Relaxed structures from a DFT study of N(CH3)3 adsorbed on Rh(111) precovered with 11.9 AlF per nm²

They can include metastable forms and reference structures, such as a clean host or a free molecule. Learned potentials proposed many of the starting structures, and made any amorphous part.

A slab (Al12C3F12H9NRh64), relaxed in rev-vdW-DF2 with the first 32 atoms held:
101
Lattice="10.7803 0 0 -5.3901 9.336 0 0 0 27.5" pbc="T T F"
Rh 0 1.556 6
Rh 2.695 1.556 6
Rh 5.39 1.556 6
Rh 8.085 1.556 6
Rh -1.347 3.89 6
Rh 1.347 3.89 6
Rh 4.043 3.89 6
Rh 6.738 3.89 6
Rh -2.695 6.224 6
Rh 0 6.224 6
Rh 2.695 6.224 6
Rh 5.39 6.224 6
Rh -4.043 8.558 6
Rh -1.348 8.558 6
Rh 1.348 8.558 6
Rh 4.043 8.558 6
Rh 1.347 0.778 8.2
Rh 4.043 0.778 8.2
Rh 6.738 0.778 8.2
Rh 9.433 0.778 8.2
Rh 0 3.112 8.2
Rh 2.695 3.112 8.2
Rh 5.39 3.112 8.2
Rh 8.085 3.112 8.2
Rh -1.347 5.446 8.2
Rh 1.347 5.446 8.2
Rh 4.043 5.446 8.2
Rh 6.738 5.446 8.2
Rh -2.695 7.78 8.2
Rh 0 7.78 8.2
Rh 2.695 7.78 8.2
Rh 5.39 7.78 8.2
Rh -1.335 2.315 10.333
Rh 0.022 4.656 10.328
Rh 1.37 7 10.333
Rh 2.71 9.327 10.344
Rh 2.682 0.005 10.416
Rh 5.371 0.008 10.351
Rh 10.772 0.005 10.428
Rh 1.341 2.337 10.422
Rh 4.032 2.339 10.414
Rh 6.722 2.346 10.351
Rh 2.689 4.672 10.42
Rh 5.381 4.678 10.414
Rh 8.073 4.679 10.359
Rh -1.364 7.008 10.358
Rh 4.035 7.008 10.427
Rh 6.729 7.006 10.42
Rh 8.056 1.579 12.486
Rh -1.346 3.889 12.451
Rh -0.001 6.224 12.452
Rh 1.313 8.572 12.486
Rh 5.419 1.538 12.639
Rh 6.769 3.878 12.646
Rh -1.324 8.539 12.642
Rh 2.708 1.547 12.718
Rh 1.314 3.906 12.725
Rh 4.064 3.88 12.7
Rh 5.409 6.216 12.702
Rh -4.025 8.545 12.693
Rh -0.036 1.58 12.794
Rh -2.628 6.185 12.775
Rh 2.659 6.242 12.778
Rh 4.005 8.579 12.77
Al 7.708 0.215 14.437
Al 9.074 2.573 14.44
Al -0.909 5.194 14.427
Al 0.974 7.183 14.432
Al 5.455 3.071 14.549
Al 4.113 0.741 14.552
Al 1.425 2.291 14.629
Al 2.786 4.609 14.598
Al 6.721 5.448 14.596
Al 4.141 6.941 14.617
Al -2.701 7.792 14.592
Al -5.281 9.268 14.614
F 8.348 1.408 15.724
F -1.439 3.93 15.691
F 0.003 6.217 15.703
F 1.623 8.383 15.725
F 4.801 1.898 15.836
F -1.937 8.912 15.849
F 0.907 1.011 15.886
F 2.172 3.433 15.879
F 6.12 4.23 15.85
F 3.543 5.727 15.897
F -3.449 6.661 15.887
F 4.847 8.089 15.902
H 8.866 2.608 18.203
N 0.166 2.908 18.23
H -0.847 4.748 18.164
H 0.932 4.865 18.227
H 9.845 1.119 18.311
H 2.258 2.867 18.433
H 1.464 1.27 18.457
C -1.013 2.164 18.649
C 0.06 4.31 18.604
C 1.375 2.315 18.785
H 0.011 4.452 19.709
H -1.14 2.16 19.756
H 1.378 2.331 19.899

A slab (Al12C3F12H9NRh64), relaxed in rev-vdW-DF2 with the first 32 atoms held:
101
Lattice="10.7803 0 0 -5.3901 9.336 0 0 0 27.5" pbc="T T F"
Rh 0 1.556 6
Rh 2.695 1.556 6
Rh 5.39 1.556 6
Rh 8.085 1.556 6
Rh -1.347 3.89 6
Rh 1.347 3.89 6
Rh 4.043 3.89 6
Rh 6.738 3.89 6
Rh -2.695 6.224 6
Rh 0 6.224 6
Rh 2.695 6.224 6
Rh 5.39 6.224 6
Rh -4.043 8.558 6
Rh -1.348 8.558 6
Rh 1.348 8.558 6
Rh 4.043 8.558 6
Rh 1.347 0.778 8.2
Rh 4.043 0.778 8.2
Rh 6.738 0.778 8.2
Rh 9.433 0.778 8.2
Rh 0 3.112 8.2
Rh 2.695 3.112 8.2
Rh 5.39 3.112 8.2
Rh 8.085 3.112 8.2
Rh -1.347 5.446 8.2
Rh 1.347 5.446 8.2
Rh 4.043 5.446 8.2
Rh 6.738 5.446 8.2
Rh -2.695 7.78 8.2
Rh 0 7.78 8.2
Rh 2.695 7.78 8.2
Rh 5.39 7.78 8.2
Rh 5.379 0.005 10.344
Rh -1.331 2.325 10.348
Rh 6.727 2.34 10.343
Rh 0.016 4.66 10.349
Rh 8.075 4.675 10.344
Rh -1.358 7.008 10.344
Rh 1.363 6.992 10.349
Rh 2.711 9.326 10.348
Rh 2.683 0.006 10.41
Rh 10.771 0.005 10.43
Rh 1.337 2.339 10.427
Rh 4.031 2.34 10.408
Rh 2.686 4.673 10.428
Rh 5.378 4.674 10.408
Rh 4.033 7.008 10.427
Rh 6.727 7.009 10.41
Rh 8.056 1.572 12.493
Rh -1.375 3.907 12.495
Rh -0.03 6.241 12.5
Rh 1.319 8.573 12.495
Rh 5.421 1.537 12.616
Rh 6.769 3.872 12.616
Rh -2.664 6.207 12.619
Rh -1.318 8.539 12.619
Rh 2.718 1.542 12.693
Rh 4.069 3.874 12.7
Rh 5.413 6.211 12.692
Rh -4.015 8.542 12.706
Rh -0.027 1.571 12.79
Rh 1.323 3.904 12.785
Rh 2.671 6.238 12.785
Rh 4.016 8.574 12.79
Al 7.735 0.202 14.447
Al 9.083 2.535 14.447
Al -0.335 4.861 14.45
Al 1.015 7.194 14.449
Al 4.124 0.733 14.532
Al 5.483 3.057 14.536
Al 6.815 5.396 14.531
Al 1.489 2.252 14.622
Al 2.838 4.585 14.623
Al 4.184 6.92 14.622
Al -2.595 7.721 14.55
Al -5.249 9.254 14.627
F 8.353 1.401 15.744
F -1.068 3.727 15.743
F 0.374 6.008 15.738
F 1.628 8.397 15.743
F 4.843 1.871 15.819
F 6.19 4.203 15.818
F -3.295 6.55 15.808
F -1.926 8.907 15.811
F 0.892 1.042 15.909
F 2.24 3.374 15.906
F 3.588 5.709 15.906
F 4.933 8.042 15.908
H -0.411 5.051 18.219
N -1.343 6.935 18.233
H 0.748 7.141 18.214
H -2.194 5.014 18.274
H -0.165 8.674 18.268
H -3.433 7.072 18.411
H -2.57 8.633 18.402
C -1.3 5.539 18.643
C -0.136 7.638 18.639
C -2.53 7.593 18.759
H -0.015 7.671 19.747
H -1.263 5.422 19.751
H -2.545 7.608 19.874

A slab (Al12C3F12H9NRh64), relaxed in rev-vdW-DF2 with the first 32 atoms held:
101
Lattice="10.7803 0 0 -5.3901 9.336 0 0 0 27.5" pbc="T T F"
Rh 0 1.556 6
Rh 2.695 1.556 6
Rh 5.39 1.556 6
Rh 8.085 1.556 6
Rh -1.347 3.89 6
Rh 1.347 3.89 6
Rh 4.043 3.89 6
Rh 6.738 3.89 6
Rh -2.695 6.224 6
Rh 0 6.224 6
Rh 2.695 6.224 6
Rh 5.39 6.224 6
Rh -4.043 8.558 6
Rh -1.348 8.558 6
Rh 1.348 8.558 6
Rh 4.043 8.558 6
Rh 1.347 0.778 8.2
Rh 4.043 0.778 8.2
Rh 6.738 0.778 8.2
Rh 9.433 0.778 8.2
Rh 0 3.112 8.2
Rh 2.695 3.112 8.2
Rh 5.39 3.112 8.2
Rh 8.085 3.112 8.2
Rh -1.347 5.446 8.2
Rh 1.347 5.446 8.2
Rh 4.043 5.446 8.2
Rh 6.738 5.446 8.2
Rh -2.695 7.78 8.2
Rh 0 7.78 8.2
Rh 2.695 7.78 8.2
Rh 5.39 7.78 8.2
Rh -1.335 2.316 10.333
Rh 0.022 4.655 10.329
Rh 1.37 7 10.333
Rh 2.71 9.327 10.344
Rh 2.682 0.003 10.414
Rh 5.372 0.008 10.351
Rh 10.772 0.004 10.427
Rh 1.342 2.337 10.42
Rh 4.033 2.341 10.414
Rh 6.721 2.346 10.35
Rh 2.689 4.672 10.422
Rh 5.38 4.677 10.415
Rh 8.072 4.679 10.358
Rh -1.363 7.007 10.359
Rh 4.034 7.007 10.428
Rh 6.73 7.007 10.42
Rh 8.055 1.578 12.487
Rh -1.348 3.89 12.451
Rh 0.002 6.223 12.452
Rh 1.313 8.572 12.487
Rh 5.42 1.539 12.638
Rh 6.766 3.879 12.642
Rh -1.322 8.536 12.645
Rh 2.715 1.543 12.7
Rh 1.316 3.911 12.727
Rh 4.057 3.883 12.718
Rh 5.411 6.215 12.693
Rh -4.026 8.546 12.702
Rh -0.033 1.579 12.778
Rh -2.627 6.185 12.775
Rh 2.657 6.242 12.793
Rh 4.006 8.58 12.77
Al 7.712 0.217 14.438
Al 9.089 2.566 14.432
Al -0.909 5.191 14.426
Al 0.963 7.191 14.441
Al 4.112 0.741 14.549
Al 1.446 2.286 14.599
Al 5.458 3.068 14.552
Al 2.773 4.622 14.629
Al 6.725 5.445 14.592
Al 4.158 6.942 14.613
Al -2.704 7.793 14.596
Al -5.287 9.283 14.617
F 8.375 1.404 15.726
F -1.344 3.891 15.702
F -0.079 6.279 15.691
F 1.612 8.4 15.725
F 4.801 1.895 15.836
F 6.138 4.223 15.848
F 0.855 1.071 15.898
F 2.164 3.403 15.881
F 3.622 5.712 15.884
F -3.449 6.657 15.887
F 4.853 8.097 15.902
F -1.95 8.921 15.85
H -0.47 5.076 18.13
H 0.523 3.595 18.193
N 1.605 5.396 18.23
H 0.576 7.229 18.213
H 2.916 3.763 18.416
H 2.35 7.357 18.352
H 3.69 5.368 18.492
C 0.424 4.62 18.579
C 1.47 6.778 18.668
C 2.805 4.791 18.792
H 0.266 4.561 19.68
H 1.377 6.865 19.775
H 2.774 4.752 19.905

A slab (Al12C3F12H9NRh64), relaxed in rev-vdW-DF2 with the first 32 atoms held:
101
Lattice="10.7803 0 0 -5.3901 9.336 0 0 0 27.5" pbc="T T F"
Rh 0 1.556 6
Rh 2.695 1.556 6
Rh 5.39 1.556 6
Rh 8.085 1.556 6
Rh -1.347 3.89 6
Rh 1.347 3.89 6
Rh 4.043 3.89 6
Rh 6.738 3.89 6
Rh -2.695 6.224 6
Rh 0 6.224 6
Rh 2.695 6.224 6
Rh 5.39 6.224 6
Rh -4.043 8.558 6
Rh -1.348 8.558 6
Rh 1.348 8.558 6
Rh 4.043 8.558 6
Rh 1.347 0.778 8.2
Rh 4.043 0.778 8.2
Rh 6.738 0.778 8.2
Rh 9.433 0.778 8.2
Rh 0 3.112 8.2
Rh 2.695 3.112 8.2
Rh 5.39 3.112 8.2
Rh 8.085 3.112 8.2
Rh -1.347 5.446 8.2
Rh 1.347 5.446 8.2
Rh 4.043 5.446 8.2
Rh 6.738 5.446 8.2
Rh -2.695 7.78 8.2
Rh 0 7.78 8.2
Rh 2.695 7.78 8.2
Rh 5.39 7.78 8.2
Rh -1.331 2.324 10.321
Rh 0.02 4.658 10.327
Rh 1.365 6.992 10.323
Rh 2.714 9.324 10.327
Rh 2.685 0.006 10.421
Rh 5.371 0.011 10.368
Rh 10.776 0.003 10.416
Rh 1.343 2.336 10.416
Rh 4.035 2.338 10.424
Rh 6.717 2.346 10.366
Rh 2.691 4.672 10.418
Rh 5.38 4.674 10.421
Rh 8.065 4.68 10.366
Rh -1.367 7.013 10.368
Rh 4.037 7.003 10.418
Rh 6.731 7.006 10.424
Rh 8.08 1.56 12.45
Rh -1.353 3.893 12.45
Rh -0.002 6.23 12.457
Rh 1.342 8.557 12.457
Rh 2.706 1.55 12.707
Rh 1.312 3.912 12.692
Rh 4.053 3.884 12.706
Rh 6.764 3.875 12.673
Rh 5.402 6.218 12.705
Rh -1.321 8.543 12.676
Rh -4.032 8.552 12.707
Rh 4.006 8.578 12.691
Rh 5.451 1.521 12.79
Rh -0.046 1.583 12.769
Rh -2.633 6.189 12.791
Rh 2.646 6.253 12.786
Al 7.173 0.536 14.427
Al 9.043 2.559 14.421
Al -0.917 5.189 14.428
Al 0.954 7.23 14.449
Al 4.007 0.795 14.608
Al 1.396 2.312 14.593
Al 5.361 3.132 14.606
Al 2.746 4.636 14.599
Al 6.706 5.462 14.606
Al 4.097 6.976 14.599
Al -2.727 7.802 14.608
Al -5.346 9.307 14.592
F 8.111 1.546 15.695
F -1.325 3.872 15.695
F -0.044 6.232 15.684
F 1.311 8.597 15.683
F 0.808 1.091 15.885
F 4.589 2.019 15.899
F 2.038 3.491 15.874
F 6.089 4.265 15.878
F 3.586 5.711 15.874
F -3.496 6.686 15.9
F 4.736 8.161 15.873
F -2.012 8.942 15.882
H 0.824 4.929 18.241
N 1.651 6.859 18.164
H -0.449 6.972 18.19
H 0.393 8.545 18.169
H 2.8 8.618 18.199
H 2.605 4.993 18.308
H 3.735 7.101 18.286
C 1.683 5.486 18.645
C 0.422 7.523 18.575
C 2.816 7.602 18.621
H 0.329 7.588 19.683
H 2.853 7.689 19.732
H 1.642 5.426 19.757

A slab (Al12C3F12H9NRh64), relaxed in rev-vdW-DF2 with the first 32 atoms held:
101
Lattice="10.7803 0 0 -5.3901 9.336 0 0 0 27.5" pbc="T T F"
Rh 0 1.556 6
Rh 2.695 1.556 6
Rh 5.39 1.556 6
Rh 8.085 1.556 6
Rh -1.347 3.89 6
Rh 1.347 3.89 6
Rh 4.043 3.89 6
Rh 6.738 3.89 6
Rh -2.695 6.224 6
Rh 0 6.224 6
Rh 2.695 6.224 6
Rh 5.39 6.224 6
Rh -4.043 8.558 6
Rh -1.348 8.558 6
Rh 1.348 8.558 6
Rh 4.043 8.558 6
Rh 1.347 0.778 8.2
Rh 4.043 0.778 8.2
Rh 6.738 0.778 8.2
Rh 9.433 0.778 8.2
Rh 0 3.112 8.2
Rh 2.695 3.112 8.2
Rh 5.39 3.112 8.2
Rh 8.085 3.112 8.2
Rh -1.347 5.446 8.2
Rh 1.347 5.446 8.2
Rh 4.043 5.446 8.2
Rh 6.738 5.446 8.2
Rh -2.695 7.78 8.2
Rh 0 7.78 8.2
Rh 2.695 7.78 8.2
Rh 5.39 7.78 8.2
Rh 5.38 0.006 10.342
Rh -1.332 2.325 10.349
Rh 6.728 2.34 10.342
Rh 0.016 4.659 10.35
Rh 8.075 4.674 10.342
Rh -1.357 7.008 10.341
Rh 1.363 6.993 10.35
Rh 2.711 9.327 10.349
Rh 2.682 0.007 10.408
Rh 10.77 0.006 10.43
Rh 1.337 2.34 10.429
Rh 4.03 2.341 10.408
Rh 2.685 4.674 10.43
Rh 5.378 4.675 10.408
Rh 4.032 7.008 10.429
Rh 6.725 7.01 10.407
Rh 8.056 1.573 12.497
Rh -1.378 3.909 12.5
Rh -0.031 6.242 12.5
Rh 1.317 8.575 12.498
Rh 5.42 1.54 12.611
Rh 6.767 3.872 12.61
Rh -2.667 6.211 12.601
Rh -1.321 8.54 12.607
Rh 2.72 1.542 12.697
Rh 4.067 3.876 12.698
Rh 5.415 6.21 12.698
Rh -4.018 8.544 12.706
Rh -0.027 1.571 12.791
Rh 1.321 3.906 12.793
Rh 2.668 6.24 12.794
Rh 4.017 8.574 12.79
Al 7.744 0.197 14.45
Al 4.141 0.726 14.527
Al 9.092 2.531 14.451
Al 5.481 3.059 14.532
Al -0.336 4.863 14.453
Al 6.836 5.383 14.525
Al 1.006 7.199 14.453
Al -2.604 7.727 14.541
Al 1.494 2.253 14.625
Al 2.842 4.585 14.628
Al 4.187 6.918 14.625
Al -5.242 9.252 14.634
F 8.369 1.392 15.747
F -1.066 3.727 15.748
F 0.279 6.063 15.749
F 1.627 8.397 15.748
F 4.847 1.872 15.815
F 6.194 4.202 15.815
F -3.188 6.491 15.796
F -1.852 8.866 15.801
F 0.883 1.056 15.905
F 2.25 3.371 15.91
F 3.597 5.704 15.91
F 4.911 8.051 15.906
H 6.285 6.253 18.335
H -2.125 6.676 18.282
N -3.611 8.159 18.38
H -1.519 8.351 18.384
H 2.322 0.845 18.54
H 5.144 7.614 18.499
H 0.57 0.524 18.612
C -2.294 7.66 18.745
C 6.129 7.235 18.806
C 1.557 0.153 18.923
H -2.173 7.549 19.847
H 6.117 7.09 19.911
H 1.6 0.171 20.037

A slab (Al12F12Rh64), relaxed in rev-vdW-DF2 with the first 32 atoms held:
88
Lattice="10.7803 0 0 -5.3901 9.336 0 0 0 27.5" pbc="T T F"
Rh 0 1.556 6
Rh 2.695 1.556 6
Rh 5.39 1.556 6
Rh 8.085 1.556 6
Rh -1.347 3.89 6
Rh 1.347 3.89 6
Rh 4.043 3.89 6
Rh 6.738 3.89 6
Rh -2.695 6.224 6
Rh 0 6.224 6
Rh 2.695 6.224 6
Rh 5.39 6.224 6
Rh -4.043 8.558 6
Rh -1.348 8.558 6
Rh 1.348 8.558 6
Rh 4.043 8.558 6
Rh 1.347 0.778 8.2
Rh 4.043 0.778 8.2
Rh 6.738 0.778 8.2
Rh 9.433 0.778 8.2
Rh 0 3.112 8.2
Rh 2.695 3.112 8.2
Rh 5.39 3.112 8.2
Rh 8.085 3.112 8.2
Rh -1.347 5.446 8.2
Rh 1.347 5.446 8.2
Rh 4.043 5.446 8.2
Rh 6.738 5.446 8.2
Rh -2.695 7.78 8.2
Rh 0 7.78 8.2
Rh 2.695 7.78 8.2
Rh 5.39 7.78 8.2
Rh -1.331 2.324 10.322
Rh 0.02 4.657 10.325
Rh 1.364 6.992 10.322
Rh 2.715 9.324 10.325
Rh 2.685 0.006 10.422
Rh 5.369 0.012 10.367
Rh 10.777 0.003 10.416
Rh 1.343 2.336 10.416
Rh 4.036 2.338 10.426
Rh 6.717 2.346 10.367
Rh 2.692 4.671 10.416
Rh 5.38 4.674 10.422
Rh 8.064 4.68 10.367
Rh -1.368 7.014 10.367
Rh 4.038 7.003 10.416
Rh 6.731 7.006 10.426
Rh 8.079 1.559 12.452
Rh -1.353 3.893 12.452
Rh -0.006 6.227 12.452
Rh 1.342 8.561 12.452
Rh 2.707 1.549 12.709
Rh 1.311 3.911 12.691
Rh 4.054 3.883 12.709
Rh 6.765 3.874 12.679
Rh 5.402 6.217 12.709
Rh -1.321 8.543 12.678
Rh -4.031 8.551 12.709
Rh 4.006 8.579 12.691
Rh 5.454 1.519 12.798
Rh -0.047 1.583 12.769
Rh -2.631 6.187 12.798
Rh 2.649 6.251 12.769
Al 7.192 0.515 14.433
Al 9.033 2.565 14.421
Al -0.893 5.184 14.433
Al 0.953 7.23 14.421
Al 4.008 0.796 14.611
Al 1.395 2.312 14.594
Al 5.358 3.133 14.611
Al 2.738 4.638 14.594
Al 6.703 5.464 14.611
Al 4.09 6.98 14.594
Al -2.728 7.801 14.611
Al -5.347 9.306 14.594
F 8.111 1.543 15.693
F -1.324 3.874 15.693
F 0.03 6.209 15.694
F 1.376 8.54 15.694
F 0.808 1.089 15.882
F 4.584 2.022 15.898
F 2.033 3.494 15.869
F 6.071 4.275 15.88
F 3.501 5.759 15.881
F -3.501 6.689 15.898
F 4.728 8.162 15.869
F -2.013 8.942 15.88
